Relaxed structures from a DFT study of a (100) superlattice of rutile TiO2 and ZrO2; 2 and 1 cation planes in turn, stress-free

They can include metastable forms, forms that only their symmetry keeps from distorting, and reference structures, such as a clean host or a free molecule. Many lattices were held, and may come from another functional. Learned potentials proposed many of the starting structures, and made any amorphous part.

A crystal, started in the rutile structure (Ti2ZrO6), loosely relaxed in PBEsol with the lattice free:
{"group": "P2_1/c", "cell": {"a": 3.084, "b": 14.022, "c": 5.587, "beta": 123.27}, "sites": [["O", "4e", 0.2879, 0.7341, 0.7926], ["O", "4e", 0.2978, 0.0698, 0.7961], ["O", "4e", 0.3193, 0.1067, 0.3199], ["Ti", "4e", 0.0536, 0.6704, 0.9944], ["Zr", "2a", 0, 0, 0]]}

A crystal, started in the rutile structure (24 O, 8 Ti and 4 Zr atoms), loosely relaxed in PBEsol with the lattice free:
36
Lattice="-0.0001 4.6715 -0.0046 -0.0045 -0.006 6.1624 14.0262 -0.0002 -0.0104" pbc="T T T"
Ti 9.254 0.026 0.112
Ti 0.011 4.649 0.109
Ti 2.241 2.312 1.298
O 13.143 0.843 1.477
O 3.653 0.952 1.468
O 8.362 0.966 1.456
Zr 11.645 2.334 1.476
O 0.899 3.71 1.468
O 5.61 3.715 1.46
O 10.148 3.826 1.47
Ti 7.023 2.36 1.648
O 1.35 1.372 3.02
O 10.665 1.378 3.009
O 6.127 1.489 3.01
O 3.131 3.176 3.002
O 7.912 3.3 2.994
O 12.622 3.287 3.012
Zr 4.63 4.668 3.003
Ti 9.252 0.022 3.193
Ti 0.009 4.645 3.19
Ti 2.238 2.309 4.379
O 3.65 0.949 4.55
O 8.36 0.963 4.537
O 0.897 3.707 4.55
O 5.608 3.712 4.541
O 13.141 0.84 4.558
Zr 11.643 2.331 4.558
O 10.145 3.823 4.551
Ti 7.02 2.357 4.729
O 1.347 1.369 6.101
O 10.663 1.375 6.09
O 6.125 1.486 6.091
O 3.129 3.173 6.083
O 7.91 3.297 6.075
O 12.62 3.284 6.093
Zr 4.628 4.665 6.084

A crystal, started in the rutile structure (Ti2ZrO6), relaxed in PBEsol with the lattice free:
{"group": "Pnn2", "cell": {"a": 4.671, "b": 14.023, "c": 3.085}, "sites": [["O", "4c", 0.1804, 0.3933, 0.0155], ["O", "4c", 0.204, 0.0698, 0.0169], ["O", "4c", 0.2074, 0.734, 0.0207], ["Ti", "4c", 0.006, 0.6705, 0.4563], ["Zr", "2a", 0, 0, 0.5143]]}

A crystal, started in the rutile structure (Ti2ZrO6), relaxed in r2SCAN+rVV10 with the lattice free:
{"group": "Pnn2", "cell": {"a": 4.666, "b": 14.014, "c": 3.089}, "sites": [["O", "4c", 0.1804, 0.393, 0.0145], ["O", "4c", 0.2047, 0.07, 0.0153], ["O", "4c", 0.2061, 0.7339, 0.0177], ["Ti", "4c", 0.0051, 0.6707, 0.4624], ["Zr", "2a", 0, 0, 0.5134]]}

A crystal, started in the rutile structure (Ti2ZrO6), relaxed in LDA with the lattice free:
{"group": "Pnn2", "cell": {"a": 4.631, "b": 13.909, "c": 3.053}, "sites": [["O", "4c", 0.1815, 0.3929, 0.0115], ["O", "4c", 0.2041, 0.734, 0.0163], ["O", "4c", 0.206, 0.07, 0.015], ["Ti", "4c", 0.0029, 0.6707, 0.4672], ["Zr", "2a", 0, 0, 0.5132]]}
